Relaxed structures: Fm-3m RbF(100) on I-42d AgGaS2(110)

8 cells of RbF(100) on 3 of AgGaS2(110), with [01-1] along [1-10]; the film is strained by +2.6% and −2.1% in the plane and +0.1% along its normal. The learned potential PET-MAD placed the film on the substrate, for up to three pairs of terminations. DFT then relaxed up to 6 Å on each side of the interface, with the rest of the substrate held and the rest of the film rigid, and the same atoms of each slab alone.

The interface (33 Ag, 56 F, 33 Ga, 56 Rb and 66 S atoms), relaxed in r2SCAN+rVV10:
244
Lattice="5.0131 6.375 0 -14.6668 6.375 0 0 0 56" pbc="T T F"
S -10.27 5.71 7.548
S -3.71 5.71 7.548
S 2.85 5.71 7.548
S 0.042 2.32 8.202
S -8.064 8.695 8.202
S -1.504 8.695 8.202
Ag -4.293 3.533 8.521
Ag 2.267 3.533 8.521
Ag -5.84 9.908 8.521
Ga -8.569 6.538 8.576
Ga -2.009 6.538 8.576
Ga 4.551 6.538 8.576
Ag -11.163 6.259 9.854
Ag -4.603 6.259 9.854
Ag 1.957 6.259 9.854
S -7.124 5.521 9.966
S -0.564 5.521 9.966
S -8.671 11.896 9.966
Ga -7.351 3.246 10.091
Ga -0.791 3.246 10.091
Ga -8.898 9.621 10.091
S -2.923 2.438 10.312
S -11.03 8.813 10.312
S -4.47 8.813 10.312
S 0.32 2.533 11.976
S -7.787 8.908 11.976
S -1.227 8.908 11.976
Ga -4.063 3.181 12.136
Ga 2.497 3.181 12.136
Ga -5.61 9.556 12.136
Ag -0.023 0.018 12.152
S -10.494 5.462 12.249
S -3.934 5.462 12.249
S 2.626 5.462 12.249
Ag -8.129 6.393 12.152
Ag -1.569 6.393 12.152
S -3.135 2.27 14.004
S -11.242 8.645 14.004
S -4.682 8.645 14.004
Ag -7.333 3.188 14.158
Ag -0.773 3.188 14.158
Ga -11.387 6.375 14.158
Ga -4.827 6.375 14.158
Ga 1.733 6.375 14.158
Ag -8.88 9.563 14.158
S -6.999 5.699 14.311
S -0.439 5.699 14.311
S -8.545 12.074 14.311
S -10.279 5.699 16.032
S -3.719 5.699 16.032
S 2.841 5.699 16.032
Ga 0 0 16.185
Ag -4.053 3.188 16.185
Ag 2.507 3.188 16.185
Ga -8.107 6.375 16.185
Ga -1.547 6.375 16.185
Ag -5.6 9.562 16.185
S 0.145 2.27 16.339
S -7.962 8.645 16.339
S -1.402 8.645 16.339
S -7.188 5.457 18.059
S -0.629 5.457 18.059
S -8.735 11.832 18.059
Ga -7.333 3.188 18.213
Ga -0.773 3.188 18.213
Ag -11.387 6.375 18.213
Ag -4.827 6.375 18.213
Ag 1.733 6.375 18.213
Ga -8.88 9.563 18.213
S -2.945 2.511 18.366
S -11.052 8.886 18.366
S -4.492 8.886 18.366
S 0.335 2.511 20.087
S -7.772 8.886 20.087
S -1.212 8.886 20.087
Ag 0 0 20.24
Ga -4.053 3.188 20.24
Ga 2.507 3.188 20.24
Ag -8.107 6.375 20.24
Ag -1.547 6.375 20.24
Ga -5.6 9.562 20.24
S -10.468 5.457 20.394
S -3.908 5.457 20.394
S 2.651 5.457 20.394
S -3.135 2.27 22.114
S -11.242 8.645 22.114
S -4.682 8.645 22.114
Ag -7.333 3.188 22.268
Ag -0.773 3.188 22.268
Ga -11.387 6.375 22.268
Ga -4.827 6.375 22.268
Ga 1.733 6.375 22.268
Ag -8.88 9.563 22.268
S -6.999 5.699 22.421
S -0.439 5.699 22.421
S -8.545 12.074 22.421
S -10.271 5.699 24.139
S 2.84 5.693 24.142
S -3.739 5.743 24.175
Ag -4.079 3.235 24.256
Ga -14.663 6.373 24.289
Ga -8.086 6.368 24.325
Ga -1.556 6.405 24.276
Ag -12.171 9.544 24.305
Ag -5.623 9.564 24.298
S 0.119 2.27 24.458
S -7.988 8.642 24.451
S -1.415 8.672 24.465
S -0.599 5.46 26.112
S -8.72 11.811 26.137
S -7.236 5.483 26.245
Ga -0.845 3.2 26.321
Ga -8.922 9.535 26.344
Ga -2.387 9.59 26.337
S -2.998 2.431 26.441
Ag -11.294 6.172 26.431
Ag 1.859 6.202 26.441
Ag -4.771 6.152 26.547
S -4.507 8.744 26.454
S -11.084 8.782 26.492
Ga -4.319 3.588 27.838
Ga 2.242 3.597 27.837
Ga -5.815 9.952 27.833
Ag -0.416 0.202 27.93
Ag -1.909 6.589 27.94
S 0.24 2.628 28.237
S -7.782 8.959 28.208
S -1.292 9.002 28.258
S -10.378 5.508 28.614
S 2.537 5.533 28.745
Ag -8.032 6.449 28.677
S -3.891 5.463 28.804
F -7.832 6.328 30.962
Rb -7.652 3.484 31.492
Rb -2.094 4.292 31.622
Rb -5.114 6.691 31.644
F -2.366 7.104 31.628
Rb 0.417 7.443 31.576
Rb -8.211 9.173 31.589
F -5.425 9.469 31.648
F -1.85 1.518 31.694
Rb 0.909 1.929 31.66
F -4.904 3.862 31.702
F -10.959 8.686 31.709
F 0.66 4.684 31.781
Rb 3.449 5.105 31.819
Rb -10.753 5.92 31.754
F -8.461 11.907 31.767
F -7.678 3.569 34.343
F 0.933 1.909 34.437
Rb -4.881 3.894 34.433
F -2.126 4.34 34.422
Rb -7.906 6.311 34.448
F -5.179 6.706 34.41
Rb -2.37 7.125 34.414
F 0.39 7.496 34.404
F -8.185 9.06 34.383
Rb -5.41 9.487 34.434
Rb -1.856 1.548 34.452
Rb 0.646 4.715 34.483
F 3.451 5.118 34.513
F -10.646 5.913 34.469
Rb -10.98 8.712 34.471
Rb -8.443 11.883 34.495
F -1.841 1.534 37.239
Rb 0.932 1.932 37.239
Rb -7.655 3.526 37.239
F -4.881 3.925 37.239
Rb -2.108 4.323 37.239
F 0.665 4.721 37.239
Rb 3.439 5.12 37.239
Rb -10.695 5.917 37.239
F -7.921 6.315 37.239
Rb -5.148 6.714 37.239
F -2.375 7.112 37.239
Rb 0.399 7.511 37.239
F -10.961 8.706 37.239
Rb -8.188 9.104 37.239
F -5.415 9.503 37.239
F -8.455 11.893 37.239
Rb -1.841 1.534 40.036
F 0.932 1.932 40.036
F -7.655 3.526 40.036
Rb -4.881 3.925 40.036
F -2.108 4.323 40.036
Rb 0.665 4.721 40.036
F 3.439 5.12 40.036
F -10.695 5.917 40.036
Rb -7.921 6.315 40.036
F -5.148 6.714 40.036
Rb -2.375 7.112 40.036
F 0.399 7.511 40.036
Rb -10.961 8.706 40.036
F -8.188 9.104 40.036
Rb -5.415 9.503 40.036
Rb -8.455 11.893 40.036
F -1.841 1.534 42.834
Rb 0.932 1.932 42.834
Rb -7.655 3.526 42.834
F -4.881 3.925 42.834
Rb -2.108 4.323 42.834
F 0.665 4.721 42.834
Rb 3.439 5.12 42.834
Rb -10.695 5.917 42.834
F -7.921 6.315 42.834
Rb -5.148 6.714 42.834
F -2.375 7.112 42.834
Rb 0.399 7.511 42.834
F -10.961 8.706 42.834
Rb -8.188 9.104 42.834
F -5.415 9.503 42.834
F -8.455 11.893 42.834
Rb -1.832 1.542 45.63
Rb -4.872 3.933 45.63
Rb 0.674 4.729 45.63
Rb -7.912 6.323 45.63
Rb -2.366 7.12 45.63
Rb -10.952 8.714 45.63
Rb -5.406 9.511 45.63
Rb -8.446 11.901 45.63
F 0.93 1.935 45.66
F -7.657 3.529 45.66
F -2.11 4.326 45.66
F 3.436 5.123 45.66
F -10.697 5.919 45.66
F -5.15 6.716 45.66
F 0.396 7.513 45.66
F -8.19 9.107 45.66
F -1.844 1.532 48.379
Rb 0.93 1.932 48.433
Rb -7.656 3.526 48.433
F -4.884 3.922 48.379
Rb -2.11 4.323 48.433
F 0.662 4.719 48.379
Rb 3.437 5.12 48.433
Rb -10.696 5.917 48.433
F -7.924 6.313 48.379
Rb -5.15 6.714 48.433
F -2.378 7.11 48.379
Rb 0.397 7.51 48.433
F -10.965 8.704 48.379
Rb -8.19 9.104 48.433
F -5.418 9.501 48.379
F -8.458 11.891 48.379

The strained slab of Fm-3m RbF(100) alone (56 F and 56 Rb atoms), relaxed in r2SCAN+rVV10:
112
Lattice="5.0131 6.375 0 -14.6668 6.375 0 0 0 30.24" pbc="T T F"
Rb 0.932 1.942 6.722
Rb -7.655 3.536 6.722
Rb -2.108 4.333 6.722
Rb 3.438 5.13 6.722
Rb -10.695 5.926 6.722
Rb -5.148 6.723 6.722
Rb 0.398 7.52 6.722
Rb -8.188 9.114 6.722
F -1.843 1.543 6.777
F -4.883 3.934 6.777
F 0.664 4.731 6.777
F -7.923 6.324 6.777
F -2.376 7.121 6.777
F -10.963 8.715 6.777
F -5.416 9.512 6.777
F -8.456 11.902 6.777
Rb -1.84 1.543 9.531
F 0.931 1.942 9.501
F -7.655 3.536 9.501
Rb -4.88 3.934 9.531
F -2.109 4.333 9.501
Rb 0.666 4.731 9.531
F 3.438 5.13 9.501
F -10.696 5.926 9.501
Rb -7.92 6.325 9.531
F -5.149 6.723 9.501
Rb -2.374 7.121 9.531
F 0.398 7.52 9.501
Rb -10.96 8.715 9.531
F -8.189 9.114 9.501
Rb -5.414 9.512 9.531
Rb -8.454 11.903 9.531
F -1.839 1.542 12.324
Rb 0.934 1.941 12.324
Rb -7.653 3.534 12.324
F -4.879 3.933 12.324
Rb -2.106 4.331 12.324
F 0.667 4.73 12.324
Rb 3.441 5.128 12.324
Rb -10.693 5.925 12.324
F -7.92 6.324 12.324
Rb -5.146 6.722 12.324
F -2.373 7.12 12.324
Rb 0.4 7.519 12.324
F -10.96 8.714 12.324
Rb -8.186 9.113 12.324
F -5.413 9.511 12.324
F -8.453 11.902 12.324
Rb -1.839 1.542 15.122
F 0.934 1.941 15.122
F -7.653 3.534 15.122
Rb -4.879 3.933 15.122
F -2.106 4.331 15.122
Rb 0.667 4.73 15.122
F 3.441 5.128 15.122
F -10.693 5.925 15.122
Rb -7.92 6.324 15.122
F -5.146 6.722 15.122
Rb -2.373 7.12 15.122
F 0.4 7.519 15.122
Rb -10.96 8.714 15.122
F -8.186 9.113 15.122
Rb -5.413 9.511 15.122
Rb -8.453 11.902 15.122
F -1.839 1.542 17.92
Rb 0.934 1.941 17.92
Rb -7.653 3.534 17.92
F -4.879 3.933 17.92
Rb -2.106 4.331 17.92
F 0.667 4.73 17.92
Rb 3.441 5.128 17.92
Rb -10.693 5.925 17.92
F -7.92 6.324 17.92
Rb -5.146 6.722 17.92
F -2.373 7.12 17.92
Rb 0.4 7.519 17.92
F -10.96 8.714 17.92
Rb -8.186 9.113 17.92
F -5.413 9.511 17.92
F -8.453 11.902 17.92
Rb -1.83 1.55 20.715
F 0.932 1.943 20.745
F -7.655 3.537 20.745
Rb -4.87 3.941 20.715
F -2.108 4.334 20.745
Rb 0.676 4.738 20.715
F 3.438 5.131 20.745
F -10.695 5.928 20.745
Rb -7.91 6.332 20.715
F -5.148 6.725 20.745
Rb -2.364 7.129 20.715
F 0.398 7.521 20.745
Rb -10.95 8.722 20.715
F -8.188 9.115 20.745
Rb -5.404 9.519 20.715
Rb -8.444 11.91 20.715
F -1.842 1.54 23.464
Rb 0.932 1.941 23.518
Rb -7.654 3.534 23.518
F -4.883 3.931 23.464
Rb -2.108 4.331 23.518
F 0.664 4.728 23.464
Rb 3.439 5.128 23.518
Rb -10.694 5.925 23.518
F -7.923 6.321 23.464
Rb -5.148 6.722 23.518
F -2.376 7.118 23.464
Rb 0.399 7.519 23.518
F -10.963 8.712 23.464
Rb -8.188 9.113 23.518
F -5.416 9.509 23.464
F -8.456 11.9 23.464
